Relaxed surfaces of NbV3O10 (P-4m2)

Miller indices refer to the conventional cell with roughly a = 6.7 Å, c = 4.5 Å. A slab's termination, or an adsorbate's site, needn't be the most stable one. Unless it was free, the lattice is the bulk crystal's, which may come from another functional.

A (001) slab (5 Nb, 50 O and 15 V atoms), relaxed in r2SCAN+rVV10 with the first 26 atoms held:
70
Lattice="6.6061 0 0 0 6.6061 0 0 0 33.3327" pbc="T T F"
V 0 3.303 13.189
O 3.303 0 13.52
O 1.874 3.303 13.505
O 4.732 3.303 13.505
O 0 1.505 13.622
O 0 5.101 13.622
O 1.505 0 15.604
O 5.101 0 15.604
O 3.303 1.874 15.72
O 0 3.303 15.706
O 3.303 4.732 15.72
V 3.303 0 16.036
Nb 0 0 16.666
V 3.303 3.303 16.666
V 0 3.303 17.296
O 3.303 0 17.627
O 1.874 3.303 17.612
O 4.732 3.303 17.612
O 0 1.505 17.729
O 0 5.101 17.729
O 1.505 0 19.711
O 5.101 0 19.711
O 3.303 1.874 19.827
O 0 3.303 19.813
O 3.303 4.732 19.827
V 3.303 0 20.143
O 1.528 0 7.326
O 5.078 0 7.326
O 3.303 1.867 7.482
O 0 3.303 7.47
O 3.303 4.739 7.482
V 3.303 0 7.841
Nb 0 0 8.377
V 3.303 3.303 8.427
V 0 3.303 9.043
O 3.303 0 9.426
O 1.879 3.303 9.375
O 4.727 3.303 9.375
O 0 1.487 9.455
O 0 5.119 9.455
O 1.505 0 11.498
O 5.101 0 11.498
O 3.303 1.874 11.614
O 0 3.303 11.6
O 3.303 4.733 11.614
V 3.303 0 11.932
Nb 0 0 12.56
V 3.303 3.303 12.56
Nb 0 0 20.773
V 3.303 3.303 20.772
V 0 3.303 21.401
O 3.303 0 21.732
O 1.874 3.303 21.718
O 4.733 3.303 21.718
O 0 1.505 21.834
O 0 5.101 21.834
O 1.487 0 23.878
O 5.119 0 23.878
O 0 3.303 23.907
O 3.303 1.879 23.958
O 3.303 4.727 23.958
V 3.303 0 24.289
V 3.303 3.303 24.906
Nb 0 0 24.956
V 0 3.303 25.491
O 3.303 0 25.862
O 1.867 3.303 25.851
O 4.739 3.303 25.851
O 0 1.528 26.007
O 0 5.078 26.007
